Relaxed structures: Al0.875Ga0.125As0.375Sb0.625/AlAs0.25Sb0.75 on AlAs0.25Sb0.75(001)

Each layer is strained to the substrate's lattice, and an alloy is one quasirandom cell.

Bulk Al0.875Ga0.125As0.375Sb0.625, strained in its (001) plane (14 Al, 6 As, 2 Ga and 10 Sb atoms), relaxed in r2SCAN+rVV10:
32
Lattice="8.5419 0 0 0 8.5419 0 0 0 11.8003" pbc="T T T"
Al 0.129 4.259 0.836
Ga 4.157 4.258 0.825
Al 0.008 0.019 0.946
Ga 4.263 0.02 0.919
As 2.14 0.028 2.281
As 6.402 0.046 2.271
As 2.142 4.234 2.285
Sb 6.399 4.246 2.266
Al 2.141 6.407 3.529
Al 6.398 6.534 3.628
Al 2.14 2.12 3.685
Al 6.399 2.026 3.78
As 0.031 2.091 5.084
As 4.237 2.091 5.092
Sb 0.033 6.433 5.112
Sb 4.235 6.434 5.122
Al 0.006 4.148 6.489
Al 4.264 4.147 6.492
Al 0.113 0.108 6.596
Al 4.155 0.108 6.6
As 2.134 0.041 8.043
Sb 6.405 0.033 8.052
Sb 2.136 4.244 8.064
Sb 6.406 4.235 8.054
Al 2.132 2.017 9.525
Al 2.133 6.538 9.479
Al 6.41 2.132 9.648
Al 6.409 6.409 9.595
Sb 0.042 2.101 11.13
Sb 4.23 2.106 11.127
Sb 0.04 6.447 11.125
Sb 4.233 6.441 11.125

A superlattice of the two layers (44 Al, 17 As, 4 Ga and 31 Sb atoms), relaxed in r2SCAN:
96
Lattice="8.5419 0 0 0 8.5419 0 0 0 35.8086" pbc="T T T"
Al 0.126 4.15 0.696
Al 0.016 0.11 0.807
Ga 4.151 4.249 0.776
Ga 4.265 0.035 0.873
As 2.118 0.05 2.201
As 6.43 0.071 2.19
As 2.111 4.212 2.2
Sb 6.42 4.231 2.18
Al 2.11 6.407 3.44
Al 6.427 6.537 3.534
Al 2.135 2.12 3.635
Al 6.404 2.033 3.726
As 0.031 2.093 5.049
As 4.237 2.092 5.043
Sb 4.237 6.434 5.018
Sb 0.031 6.433 5.064
Al 4.263 4.159 6.436
Al 4.157 0.097 6.542
Al 0.007 4.15 6.454
Al 0.11 0.106 6.558
As 2.139 0.039 8.007
Sb 6.4 0.029 8.019
Sb 2.141 4.249 8.027
Sb 6.401 4.238 8.017
Al 2.135 2.019 9.497
Al 2.135 6.539 9.459
Al 6.409 2.133 9.619
Al 6.409 6.407 9.572
Sb 0.042 2.102 11.117
Sb 4.232 2.108 11.112
Sb 0.039 6.444 11.11
Sb 4.234 6.438 11.111
Al 0.127 4.262 12.639
Ga 4.157 4.258 12.626
Al 0.006 0.014 12.744
Ga 4.263 0.019 12.71
As 2.143 0.024 14.085
As 6.397 0.041 14.082
As 2.144 4.238 14.094
Sb 6.396 4.252 14.083
Al 2.153 6.41 15.358
Al 2.141 2.117 15.496
Al 6.385 6.539 15.464
Al 6.396 2.024 15.595
As 0.034 2.087 16.898
As 4.231 2.086 16.92
Sb 0.036 6.44 16.931
Sb 4.23 6.439 16.997
Al 0.006 4.147 18.297
Al 0.12 0.111 18.426
Al 4.261 4.122 18.35
Al 4.14 0.136 18.475
As 2.106 0.074 19.939
Sb 6.423 0.058 19.892
Sb 2.109 4.225 19.902
Sb 6.429 4.205 19.889
Al 2.122 6.515 21.313
Al 6.41 6.407 21.384
Al 2.032 2.055 21.456
Al 6.521 2.127 21.534
Sb 4.258 2.124 22.935
Sb 0.014 6.417 22.945
Sb 4.249 6.421 22.933
As 0.023 2.119 22.951
Al 0.001 0.116 24.427
Al 0.015 4.149 24.41
Al 4.272 0.019 24.515
Al 4.256 4.253 24.495
Sb 2.114 0.055 26.042
Sb 6.429 0.056 26.042
Sb 2.113 4.211 26.042
Sb 6.427 4.215 26.04
Al 2.118 6.404 27.512
Al 6.423 6.417 27.532
Al 2.134 2.132 27.706
Al 6.405 2.121 27.72
As 0.013 2.116 29.079
As 4.255 2.116 29.079
Sb 0.012 6.421 29.092
Sb 4.258 6.42 29.088
Al 4.266 4.143 30.517
Al 0.008 4.158 30.496
Al 0.085 0.109 30.566
Al 4.178 0.125 30.587
As 2.116 0.069 32.017
Sb 6.416 0.055 32.07
Sb 2.124 4.233 32.08
Sb 6.422 4.213 32.078
Al 2.13 6.554 33.444
Al 2.036 2.017 33.577
Al 6.411 6.409 33.575
Al 6.532 2.128 33.715
As 0.057 2.091 35.098
Sb 4.241 2.105 35.078
Sb 0.044 6.44 35.092
Sb 4.228 6.447 35.097
